Relaxed crystal structures

Pt2Te (Fm-3m), relaxed in r2SCAN+rVV10:
{"group": "Fm-3m", "cell": {"a": 6.212}, "sites": [["Te", "4a", 0, 0, 0], ["Pt", "8c", 0.25, 0.25, 0.25]]}
